Relaxed crystal structures

MgAg2SiPo4 (I-4), relaxed in r2SCAN:
{"group": "I-4", "cell": {"a": 6.62, "c": 12.617}, "sites": [["Ag", "2a", 0, 0, 0], ["Ag", "2c", 0, 0.5, 0.25], ["Mg", "2b", 0, 0, 0.5], ["Si", "2d", 0, 0.5, 0.75], ["Po", "8g", 0.2652, 0.2311, 0.1304]]}

Ag2MgSiTe4 (Pc), relaxed in r2SCAN:
{"group": "Pn", "cell": {"a": 8.891, "b": 7.661, "c": 7.349, "beta": 90.04}, "sites": [["Ag", "2a", 0.25, 0.3254, 0], ["Ag", "2a", -0.0049, 0.8505, -0.0152], ["Mg", "2a", 0.7388, 0.3183, -0.008], ["Si", "2a", -0.0061, 0.1772, 0.4871], ["Te", "2a", 0.2296, 0.3306, 0.3764], ["Te", "2a", 0.7587, 0.3291, 0.3743], ["Te", "2a", -0.0033, 0.1839, 0.8314], ["Te", "2a", -0.0087, 0.8685, 0.3668]]}

Ag2MgSiTe4 (Pmn21), relaxed in r2SCAN:
{"group": "Pmn2_1", "cell": {"a": 8.777, "b": 7.753, "c": 7.351}, "sites": [["Ag", "4b", 0.256, 0.3203, 0], ["Mg", "2a", 0, 0.8525, -0.0209], ["Si", "2a", 0, 0.1725, 0.485], ["Te", "4b", 0.2338, 0.3355, 0.3753], ["Te", "2a", 0, 0.1812, 0.8291], ["Te", "2a", 0, 0.8691, 0.3635]]}

Ag2MgSiTe4 (Pnma), relaxed in r2SCAN:
{"group": "Pnma", "cell": {"a": 15.887, "b": 8.83, "c": 7.408}, "sites": [["Ag", "8d", 0.1626, 0.5108, 0.3307], ["Mg", "4c", 0.4291, 0.75, 0.1908], ["Si", "4c", 0.4106, 0.25, 0.3124], ["Te", "8d", 0.3286, 0.0197, 0.2094], ["Te", "4c", 0.0586, 0.25, 0.3048], ["Te", "4c", 0.0878, 0.75, 0.1556]]}
